Relaxed structures: P-3m1 SrZn2P2(0001) on Pnma La2TiO5(001)

6 cells of SrZn2P2(0001) on 2 of La2TiO5(001), with [11-20] along [010]; the film is strained by +4.0% and −3.6% in the plane and +0.1% along its normal. The learned potential PET-MAD placed the film on the substrate, for up to three pairs of terminations. DFT then relaxed up to 6 Å on each side of the interface, with the rest of the substrate held and the rest of the film rigid, and the same atoms of each slab alone.

The strained slab of P-3m1 SrZn2P2(0001) alone (48 P, 24 Sr and 48 Zn atoms), relaxed in r2SCAN+rVV10:
120
Lattice="3.9194 0 0 0 21.9918 0 0 0 40.32" pbc="T T F"
Zn 2.972 1.038 7.135
Zn 1.012 4.703 7.136
Zn 2.972 8.37 7.136
Zn 1.012 12.035 7.137
Zn 2.972 15.7 7.137
Zn 1.012 19.365 7.135
P 2.973 3.447 7.482
P 1.011 7.112 7.481
P 2.972 10.779 7.48
P 1.012 14.445 7.483
P 2.972 18.11 7.481
P 1.012 21.775 7.481
Sr 1.011 2.232 9.551
Sr 2.971 5.897 9.552
Sr 1.011 9.562 9.55
Sr 2.97 13.228 9.552
Sr 1.011 16.895 9.552
Sr 2.971 20.559 9.551
P 2.974 0.968 11.486
P 1.014 4.633 11.486
P 2.974 8.298 11.486
P 1.014 11.963 11.486
P 2.974 15.629 11.486
P 1.014 19.295 11.485
Zn 2.975 3.372 12.158
Zn 1.015 7.037 12.158
Zn 2.975 10.703 12.158
Zn 1.015 14.368 12.158
Zn 2.975 18.033 12.158
Zn 1.015 21.699 12.158
Zn 2.981 0.995 13.988
Zn 1.021 4.66 13.988
Zn 2.981 8.326 13.988
Zn 1.021 11.991 13.988
Zn 2.981 15.656 13.988
Zn 1.021 19.322 13.988
P 2.979 3.414 14.664
P 1.02 7.079 14.664
P 2.979 10.744 14.664
P 1.02 14.41 14.664
P 2.979 18.075 14.664
P 1.02 21.74 14.664
Sr 1.018 2.183 16.617
Sr 2.977 5.848 16.617
Sr 1.018 9.514 16.617
Sr 2.977 13.179 16.617
Sr 1.018 16.844 16.617
Sr 2.977 20.509 16.617
P 2.976 0.951 18.571
P 1.016 4.616 18.571
P 2.976 8.281 18.571
P 1.016 11.947 18.571
P 2.976 15.612 18.571
P 1.016 19.277 18.571
Zn 2.975 3.372 19.245
Zn 1.015 7.037 19.245
Zn 2.975 10.703 19.245
Zn 1.015 14.368 19.245
Zn 2.975 18.033 19.245
Zn 1.015 21.699 19.245
Zn 2.981 0.995 21.075
Zn 1.021 4.66 21.075
Zn 2.981 8.326 21.075
Zn 1.021 11.991 21.075
Zn 2.981 15.656 21.075
Zn 1.021 19.322 21.075
P 2.979 3.414 21.751
P 1.02 7.079 21.751
P 2.979 10.744 21.751
P 1.02 14.41 21.751
P 2.979 18.075 21.751
P 1.02 21.74 21.751
Sr 1.018 2.183 23.704
Sr 2.977 5.848 23.704
Sr 1.018 9.514 23.704
Sr 2.977 13.179 23.704
Sr 1.018 16.844 23.704
Sr 2.977 20.509 23.704
P 2.976 0.951 25.658
P 1.016 4.616 25.658
P 2.976 8.281 25.658
P 1.016 11.947 25.658
P 2.976 15.612 25.658
P 1.016 19.277 25.658
Zn 2.975 3.372 26.332
Zn 1.015 7.037 26.332
Zn 2.975 10.703 26.332
Zn 1.015 14.368 26.332
Zn 2.975 18.033 26.332
Zn 1.015 21.699 26.332
Zn 2.981 0.995 28.162
Zn 1.021 4.66 28.162
Zn 2.981 8.326 28.162
Zn 1.021 11.991 28.162
Zn 2.981 15.656 28.162
Zn 1.021 19.322 28.162
P 2.979 3.4 28.833
P 1.019 7.065 28.833
P 2.979 10.73 28.833
P 1.019 14.395 28.833
P 2.979 18.061 28.833
P 1.019 21.726 28.833
Sr 1.016 2.137 30.768
Sr 2.976 5.802 30.768
Sr 1.016 9.467 30.768
Sr 2.976 13.133 30.768
Sr 1.016 16.798 30.768
Sr 2.976 20.463 30.768
P 2.976 0.921 32.838
P 1.017 4.587 32.838
P 2.976 8.252 32.838
P 1.017 11.917 32.838
P 2.976 15.582 32.838
P 1.017 19.248 32.838
Zn 2.977 3.329 33.185
Zn 1.017 6.994 33.185
Zn 2.977 10.66 33.185
Zn 1.017 14.325 33.185
Zn 2.977 17.99 33.185
Zn 1.017 21.655 33.185

The interface (32 La, 80 O, 48 P, 24 Sr, 16 Ti and 48 Zn atoms), relaxed in r2SCAN+rVV10:
248
Lattice="3.9194 0 0 0 21.9918 0 0 0 67.2" pbc="T T F"
La 2.939 7.465 7.224
La 2.939 18.461 7.224
O 0.976 6.422 7.564
O 0.976 17.418 7.564
O 0.981 9.132 7.726
O 0.981 20.127 7.726
O 2.94 8.225 9.454
Ti 0.977 8.872 9.491
O 2.94 19.221 9.454
Ti 0.977 19.868 9.491
O 0.979 10.458 10.318
O 0.979 21.454 10.318
La 2.939 1.049 10.532
La 2.939 12.044 10.532
O 0.979 2.314 10.641
O 0.979 13.31 10.641
O 0.981 7.804 11.171
O 0.981 18.8 11.171
La 2.941 6.545 11.347
La 2.941 17.541 11.347
O 0.983 5.094 11.903
O 0.983 16.09 11.903
Ti 0.985 3.352 12.205
Ti 0.985 14.348 12.205
O 2.938 2.851 12.274
O 2.938 13.847 12.274
O 2.939 10.923 12.532
O 2.939 21.919 12.532
La 0.98 9.512 12.928
La 0.98 20.508 12.928
O 2.939 7.957 13.27
O 2.939 18.953 13.27
O 0.98 3.003 14.065
O 0.98 13.999 14.065
La 2.939 1.494 14.37
La 2.939 12.49 14.37
O 0.98 0.092 14.838
O 0.98 11.088 14.838
Ti 2.939 7.625 15.13
O 0.98 8.112 15.091
Ti 2.939 18.621 15.13
O 0.98 19.108 15.091
O 2.939 5.906 15.608
O 2.939 16.902 15.608
La 0.98 4.445 16.116
La 0.98 15.441 16.116
O 2.939 3.089 16.278
O 2.939 14.085 16.278
O 2.939 8.587 16.76
O 2.939 19.583 16.76
La 0.98 9.943 16.922
La 0.98 20.939 16.922
O 2.939 0.408 17.43
O 2.939 11.404 17.43
Ti 2.939 2.127 17.908
O 0.98 2.614 17.947
Ti 2.939 13.123 17.908
O 0.98 13.61 17.947
O 0.98 5.59 18.2
O 0.98 16.586 18.2
La 2.939 6.992 18.668
La 2.939 17.988 18.668
O 0.98 8.501 18.973
O 0.98 19.497 18.973
O 2.939 2.495 19.754
O 2.939 13.491 19.754
La 0.98 4.004 20.059
La 0.98 15 20.059
O 2.939 5.406 20.527
O 2.939 16.402 20.527
O 2.939 8.382 20.78
Ti 0.98 8.868 20.819
O 2.939 19.378 20.78
Ti 0.98 19.864 20.819
O 0.98 10.588 21.297
O 0.98 21.583 21.297
La 2.939 1.053 21.805
La 2.939 12.048 21.805
O 0.98 2.409 21.967
O 0.98 13.404 21.967
O 0.98 7.906 22.449
O 0.98 18.902 22.449
La 2.939 6.551 22.611
La 2.939 17.546 22.611
O 0.98 5.09 23.119
O 0.98 16.085 23.119
O 2.939 2.884 23.636
Ti 0.98 3.371 23.597
O 2.939 13.88 23.636
Ti 0.98 14.366 23.597
O 2.939 10.904 23.889
O 2.939 21.9 23.889
La 0.98 9.502 24.357
La 0.98 20.498 24.357
O 2.939 7.993 24.662
O 2.939 18.989 24.662
O 1.007 3.028 25.456
O 0.952 14.024 25.456
La 2.962 1.48 25.786
La 2.916 12.476 25.786
O 1.002 0.079 26.189
O 0.958 11.075 26.189
Ti 2.973 7.651 26.53
O 0.979 8.128 26.469
Ti 2.905 18.647 26.53
O 0.981 19.124 26.469
O 2.997 5.909 26.896
O 2.881 16.905 26.897
La 1.06 4.457 27.352
La 0.898 15.452 27.352
O 3.037 3.207 27.553
O 2.839 14.202 27.553
O 2.928 8.69 28.1
O 2.951 19.686 28.099
La 0.963 9.954 28.189
La 0.997 20.95 28.189
O 2.986 0.554 28.431
O 2.893 11.549 28.432
Ti 3.047 2.169 29.206
Ti 2.832 13.165 29.206
O 1.121 2.845 29.294
O 0.836 13.841 29.294
O 3.107 1.99 30.979
O 2.769 12.987 30.979
O 3.318 4.696 31.64
O 2.556 15.692 31.64
La 1.263 3.363 31.745
La 0.693 14.36 31.745
Zn 3.562 5.656 33.239
Zn 2.31 16.653 33.238
Zn 2.07 0.913 34.041
Zn 1.813 8.448 34.009
Zn 3.799 11.909 34.04
Zn 0.137 19.444 34.01
P 1.637 6.109 34.34
P 3.782 9.601 34.328
P 0.315 17.106 34.34
P 2.088 20.597 34.328
P 0.094 2.155 34.363
P 1.855 13.15 34.363
Sr 1.991 3.565 36.237
Sr 3.877 14.561 36.236
Sr 3.77 7.205 36.412
Sr 1.888 10.85 36.431
Sr 2.1 18.201 36.413
Sr 0.062 21.846 36.431
P 1.974 1.148 38.325
P 0 4.797 38.297
P 1.916 8.464 38.339
P 3.895 12.144 38.325
P 1.949 15.793 38.297
P 0.033 19.46 38.339
Zn 3.914 2.395 38.994
Zn 1.954 6.06 38.994
Zn 3.914 9.725 38.994
Zn 1.954 13.391 38.994
Zn 3.914 17.056 38.994
Zn 1.954 20.721 38.994
Zn 1.96 1.107 40.824
Zn 0 4.772 40.824
Zn 1.96 8.437 40.824
Zn 0 12.103 40.824
Zn 1.96 15.768 40.824
Zn 0 19.433 40.824
P 3.918 2.353 41.5
P 1.959 6.019 41.5
P 3.918 9.684 41.5
P 1.959 13.349 41.5
P 3.918 17.014 41.5
P 1.959 20.68 41.5
Sr 1.957 3.584 43.453
Sr 3.916 7.249 43.453
Sr 1.957 10.915 43.453
Sr 3.916 14.58 43.453
Sr 1.957 18.245 43.453
Sr 3.916 21.91 43.453
P 1.955 1.151 45.407
P 3.915 4.816 45.407
P 1.955 8.482 45.407
P 3.915 12.147 45.407
P 1.955 15.812 45.407
P 3.915 19.477 45.407
Zn 3.914 2.395 46.081
Zn 1.954 6.06 46.081
Zn 3.914 9.725 46.081
Zn 1.954 13.391 46.081
Zn 3.914 17.056 46.081
Zn 1.954 20.721 46.081
Zn 1.96 1.107 47.911
Zn 0 4.772 47.911
Zn 1.96 8.437 47.911
Zn 0 12.103 47.911
Zn 1.96 15.768 47.911
Zn 0 19.433 47.911
P 3.918 2.353 48.587
P 1.959 6.019 48.587
P 3.918 9.684 48.587
P 1.959 13.349 48.587
P 3.918 17.014 48.587
P 1.959 20.68 48.587
Sr 1.957 3.584 50.54
Sr 3.916 7.249 50.54
Sr 1.957 10.915 50.54
Sr 3.916 14.58 50.54
Sr 1.957 18.245 50.54
Sr 3.916 21.91 50.54
P 1.955 1.151 52.494
P 3.915 4.816 52.494
P 1.955 8.482 52.494
P 3.915 12.147 52.494
P 1.955 15.812 52.494
P 3.915 19.477 52.494
Zn 3.914 2.395 53.168
Zn 1.954 6.06 53.168
Zn 3.914 9.725 53.168
Zn 1.954 13.391 53.168
Zn 3.914 17.056 53.168
Zn 1.954 20.721 53.168
Zn 1.96 1.107 54.998
Zn 0 4.772 54.998
Zn 1.96 8.437 54.998
Zn 0 12.103 54.998
Zn 1.96 15.768 54.998
Zn 0 19.433 54.998
P 3.918 2.368 55.669
P 1.958 6.033 55.669
P 3.918 9.698 55.669
P 1.958 13.363 55.669
P 3.918 17.029 55.669
P 1.958 20.694 55.669
Sr 1.955 3.63 57.604
Sr 3.915 7.295 57.604
Sr 1.955 10.961 57.604
Sr 3.915 14.626 57.604
Sr 1.955 18.291 57.604
Sr 3.915 21.957 57.604
P 1.956 1.18 59.674
P 3.915 4.846 59.674
P 1.956 8.511 59.674
P 3.915 12.176 59.674
P 1.956 15.842 59.674
P 3.915 19.507 59.674
Zn 3.915 2.438 60.021
Zn 1.956 6.103 60.021
Zn 3.915 9.769 60.021
Zn 1.956 13.434 60.021
Zn 3.915 17.099 60.021
Zn 1.956 20.765 60.021

The interface (32 La, 80 O, 48 P, 24 Sr, 16 Ti and 48 Zn atoms), relaxed in r2SCAN+rVV10:
248
Lattice="3.9194 0 0 0 21.9918 0 0 0 67.2" pbc="T T F"
La 2.944 6.976 7.674
La 2.944 17.972 7.674
O 0.983 8.088 7.762
O 0.983 19.084 7.762
O 2.899 5.631 9.247
O 2.899 16.627 9.247
O 2.946 8.518 9.455
O 2.946 19.514 9.455
Ti 0.978 8.883 9.58
Ti 0.978 19.879 9.58
O 0.982 10.592 10.015
O 0.982 21.587 10.015
La 2.939 1.161 10.603
La 2.939 12.157 10.603
O 0.978 2.38 10.781
O 0.978 13.376 10.781
O 0.983 7.931 11.154
O 0.983 18.927 11.154
La 2.94 6.422 11.37
La 2.94 17.418 11.37
O 0.98 5.184 12.151
O 0.98 16.18 12.151
Ti 0.984 3.417 12.346
Ti 0.984 14.413 12.346
O 2.939 2.945 12.394
O 2.939 13.941 12.394
O 2.939 10.953 12.573
O 2.939 21.949 12.573
La 0.98 9.495 13.081
La 0.98 20.491 13.081
O 2.94 8.036 13.404
O 2.94 19.032 13.404
O 0.98 3.003 14.17
O 0.98 13.999 14.17
La 2.939 1.494 14.475
La 2.939 12.49 14.475
O 0.98 0.092 14.943
O 0.98 11.088 14.943
Ti 2.939 7.625 15.234
O 0.98 8.112 15.196
Ti 2.939 18.621 15.234
O 0.98 19.108 15.196
O 2.939 5.906 15.713
O 2.939 16.902 15.713
La 0.98 4.445 16.221
La 0.98 15.441 16.221
O 2.939 3.089 16.383
O 2.939 14.085 16.383
O 2.939 8.587 16.864
O 2.939 19.583 16.864
La 0.98 9.943 17.027
La 0.98 20.939 17.027
O 2.939 0.408 17.534
O 2.939 11.404 17.534
Ti 2.939 2.127 18.013
Ti 2.939 13.123 18.013
O 0.98 2.614 18.052
O 0.98 13.61 18.052
O 0.98 5.59 18.305
O 0.98 16.586 18.305
La 2.939 6.992 18.772
La 2.939 17.988 18.772
O 0.98 8.501 19.078
O 0.98 19.497 19.078
O 2.939 2.495 19.859
O 2.939 13.491 19.859
La 0.98 4.004 20.164
La 0.98 15 20.164
O 2.939 5.406 20.632
O 2.939 16.402 20.632
O 2.939 8.382 20.885
Ti 0.98 8.868 20.923
O 2.939 19.378 20.885
Ti 0.98 19.864 20.923
O 0.98 10.588 21.402
O 0.98 21.583 21.402
La 2.939 1.053 21.91
La 2.939 12.048 21.91
O 0.98 2.409 22.072
O 0.98 13.404 22.072
O 0.98 7.906 22.553
O 0.98 18.902 22.553
La 2.939 6.551 22.716
La 2.939 17.546 22.716
O 0.98 5.09 23.223
O 0.98 16.085 23.223
O 2.939 2.884 23.741
Ti 0.98 3.371 23.702
O 2.939 13.88 23.741
Ti 0.98 14.366 23.702
O 2.939 10.904 23.994
O 2.939 21.9 23.994
La 0.98 9.502 24.461
La 0.98 20.498 24.461
O 2.939 7.993 24.767
O 2.939 18.989 24.767
O 1.012 3.047 25.559
O 0.948 14.043 25.56
La 2.967 1.506 25.854
La 2.913 12.502 25.854
O 1.012 0.091 26.328
O 0.948 11.087 26.328
Ti 2.972 7.625 26.618
O 0.966 8.107 26.57
Ti 2.908 18.621 26.618
O 0.994 19.103 26.57
O 2.988 5.861 26.886
O 2.892 16.857 26.886
La 1.048 4.482 27.53
La 0.913 15.478 27.531
O 3.072 3.075 27.645
O 2.809 14.071 27.645
O 2.906 8.689 28.191
O 2.973 19.685 28.191
La 0.936 9.954 28.311
La 1.024 20.95 28.311
O 3.064 0.537 28.867
O 2.816 11.533 28.866
Ti 3.14 2.254 29.347
Ti 2.741 13.25 29.347
O 1.189 2.654 29.356
O 0.773 13.65 29.356
O 3.254 4.738 29.902
O 2.627 15.732 29.903
La 1.246 4.21 31.127
La 0.717 15.205 31.128
O 3.243 2.506 31.283
O 2.639 13.501 31.283
Zn 3.656 1.752 32.943
Zn 2.231 12.748 32.944
Zn 2.004 6.501 33.663
Zn 0.102 9.96 33.656
Zn 3.886 17.497 33.663
Zn 1.868 20.955 33.656
P 0.026 5.246 33.88
P 1.945 16.241 33.879
P 1.713 1.285 34.031
P 2.052 8.801 33.959
P 0.255 12.282 34.032
P 3.838 19.797 33.959
Sr 1.961 3.839 35.819
Sr 0.01 14.835 35.819
Sr 0.042 7.548 36.044
Sr 1.928 18.543 36.043
Sr 3.803 0.197 36.057
Sr 2.086 11.193 36.057
P 0.002 2.615 37.909
P 1.975 6.254 37.931
P 1.968 13.611 37.909
P 3.914 17.249 37.931
P 0.037 9.931 37.962
P 1.932 20.927 37.962
Zn 1.965 1.345 38.608
Zn 0.005 5.01 38.608
Zn 1.965 8.675 38.608
Zn 0.005 12.341 38.608
Zn 1.965 16.006 38.608
Zn 0.005 19.671 38.608
Zn 0.01 2.633 40.438
Zn 1.97 6.298 40.438
Zn 0.01 9.963 40.438
Zn 1.97 13.629 40.438
Zn 0.01 17.294 40.438
Zn 1.97 20.959 40.438
P 1.969 1.386 41.114
P 0.009 5.052 41.114
P 1.969 8.717 41.114
P 0.009 12.382 41.114
P 1.969 16.048 41.114
P 0.009 19.713 41.114
Sr 0.007 0.156 43.066
Sr 1.967 3.821 43.066
Sr 0.007 7.486 43.066
Sr 1.967 11.152 43.066
Sr 0.007 14.817 43.066
Sr 1.967 18.482 43.066
P 0.006 2.589 45.02
P 1.966 6.254 45.02
P 0.006 9.919 45.02
P 1.966 13.585 45.02
P 0.006 17.25 45.02
P 1.966 20.915 45.02
Zn 1.965 1.345 45.695
Zn 0.005 5.01 45.695
Zn 1.965 8.675 45.695
Zn 0.005 12.341 45.695
Zn 1.965 16.006 45.695
Zn 0.005 19.671 45.695
Zn 0.01 2.633 47.525
Zn 1.97 6.298 47.525
Zn 0.01 9.963 47.525
Zn 1.97 13.629 47.525
Zn 0.01 17.294 47.525
Zn 1.97 20.959 47.525
P 1.969 1.386 48.201
P 0.009 5.052 48.201
P 1.969 8.717 48.201
P 0.009 12.382 48.201
P 1.969 16.048 48.201
P 0.009 19.713 48.201
Sr 0.007 0.156 50.154
Sr 1.967 3.821 50.154
Sr 0.007 7.486 50.154
Sr 1.967 11.152 50.154
Sr 0.007 14.817 50.154
Sr 1.967 18.482 50.154
P 0.006 2.589 52.107
P 1.966 6.254 52.107
P 0.006 9.919 52.107
P 1.966 13.585 52.107
P 0.006 17.25 52.107
P 1.966 20.915 52.107
Zn 1.965 1.345 52.782
Zn 0.005 5.01 52.782
Zn 1.965 8.675 52.782
Zn 0.005 12.341 52.782
Zn 1.965 16.006 52.782
Zn 0.005 19.671 52.782
Zn 0.01 2.633 54.612
Zn 1.97 6.298 54.612
Zn 0.01 9.963 54.612
Zn 1.97 13.629 54.612
Zn 0.01 17.294 54.612
Zn 1.97 20.959 54.612
P 1.969 1.372 55.282
P 0.009 5.037 55.282
P 1.969 8.703 55.282
P 0.009 12.368 55.282
P 1.969 16.033 55.282
P 0.009 19.699 55.282
Sr 0.006 0.11 57.217
Sr 1.966 3.775 57.217
Sr 0.006 7.44 57.217
Sr 1.966 11.105 57.217
Sr 0.006 14.771 57.217
Sr 1.966 18.436 57.217
P 0.006 2.559 59.288
P 1.966 6.224 59.288
P 0.006 9.89 59.288
P 1.966 13.555 59.288
P 0.006 17.22 59.288
P 1.966 20.886 59.288
Zn 1.966 1.302 59.635
Zn 0.006 4.967 59.635
Zn 1.966 8.632 59.635
Zn 0.006 12.297 59.635
Zn 1.966 15.963 59.635
Zn 0.006 19.628 59.635
